Relaxed structures: Zn0.5Cd0.5S/In0.125Al0.875P on GaAs(110)

Each layer is strained to the substrate's lattice, and an alloy is one quasirandom cell.

A superlattice of the two layers (Al28Cd16In4P32S32Zn16), relaxed in r2SCAN:
128
Lattice="7.9917 0 0 0 11.302 0 0 0 31.151" pbc="T T T"
S 5.998 4.246 0.921
Zn 0.027 5.656 0.899
Zn 3.978 5.662 0.856
S 6.11 9.812 0.898
Zn 0 11.288 0.895
Cd 3.979 11.274 0.9
S 1.877 9.752 0.989
S 2.003 4.291 1.076
S 0.007 1.437 2.77
Zn 6.03 2.778 2.799
S 3.885 6.937 2.824
S 3.992 1.572 2.892
Zn 1.963 2.791 2.903
Cd 6.039 8.247 2.905
Zn 1.963 8.266 2.855
S 0.122 6.81 2.969
S 6.112 4.108 4.717
S 1.994 9.65 4.732
Cd 0.046 11.275 4.834
Cd 3.941 11.268 4.846
S 1.865 3.979 4.929
Zn 0.036 5.432 4.874
Cd 3.944 5.424 4.85
S 5.991 9.801 4.883
S 3.879 1.439 6.894
Zn 1.965 2.758 6.941
Cd 6.039 2.769 6.879
S 7.991 6.668 6.878
Cd 1.952 8.291 6.876
Cd 6.042 8.288 6.901
S 0.129 1.313 6.98
S 3.998 6.805 6.971
S 6.114 9.909 8.846
S 2.001 4.131 8.856
S 5.989 4.247 8.948
Zn 0.034 5.455 8.896
Zn 3.96 5.472 8.871
S 1.864 9.769 8.946
Zn 0.033 11.247 8.867
Cd 3.948 11.232 8.926
S 0.003 1.452 10.663
S 3.879 6.942 10.685
Zn 1.966 2.771 10.777
Zn 6.028 2.777 10.765
S 0.132 6.797 10.833
Zn 1.96 8.279 10.76
Cd 6.047 8.261 10.775
S 3.997 1.564 10.87
S 1.996 9.635 12.649
S 6.111 4.115 12.67
Cd 3.957 5.439 12.724
Cd 0.044 11.249 12.701
S 1.888 3.99 12.789
Zn 0.043 5.428 12.768
S 5.996 9.771 12.79
Cd 3.95 11.24 12.821
S 0.11 1.431 14.759
S 7.99 6.758 14.758
S 3.871 1.387 14.927
Zn 1.973 2.876 14.892
Cd 5.998 2.888 14.905
S 3.998 6.817 14.867
Cd 1.985 8.411 14.878
Cd 6.009 8.404 14.92
P 1.993 4.308 16.75
Al 3.966 0.094 16.836
Al 0.013 5.652 16.794
Al 3.972 5.652 16.836
P 2.1 9.953 16.847
P 5.875 10.003 16.835
In 0.01 0.046 16.866
P 5.988 4.393 16.904
P 7.987 7.212 18.626
P 3.989 1.556 18.72
Al 2.008 2.956 18.691
P 3.991 7.185 18.674
Al 2.009 8.558 18.738
Al 5.971 8.56 18.693
P 7.99 1.644 18.814
Al 5.975 2.951 18.769
P 2.001 4.487 20.496
Al 4.012 0.062 20.599
Al 7.971 0.074 20.609
Al 4.007 5.781 20.592
Al 7.973 5.793 20.569
P 1.992 10.011 20.642
P 5.995 9.974 20.61
P 5.981 4.402 20.653
P 4.1 1.454 22.522
P 7.888 1.537 22.452
In 2.015 2.936 22.501
Al 5.979 2.95 22.543
P 0 7.189 22.518
P 3.994 7.168 22.522
Al 2.012 8.55 22.537
Al 5.979 8.543 22.524
Al 4.013 0.072 24.453
In 7.982 0.059 24.493
P 1.999 4.448 24.539
P 5.996 4.368 24.472
Al 4.01 5.767 24.466
Al 7.982 5.773 24.455
P 2.102 9.927 24.473
P 5.894 9.905 24.466
P 3.997 1.54 26.34
Al 5.984 2.947 26.401
Al 2.018 2.962 26.391
P 4.01 7.178 26.386
P 7.988 7.213 26.358
Al 5.981 8.541 26.388
Al 2.021 8.552 26.409
P 0.01 1.629 26.491
Al 4.02 0.075 28.234
P 2.007 4.48 28.22
Al 7.978 0.079 28.298
P 6 4.39 28.308
Al 4.019 5.782 28.301
Al 7.982 5.78 28.262
P 2.001 10.012 28.321
P 6.001 9.984 28.279
P 4.112 1.511 30.091
In 1.978 2.843 30.138
P 7.884 1.429 30.225
Al 6.016 2.901 30.172
P 0.003 7.135 30.208
P 4.002 7.185 30.213
Al 1.98 8.494 30.185
Al 6.02 8.497 30.158
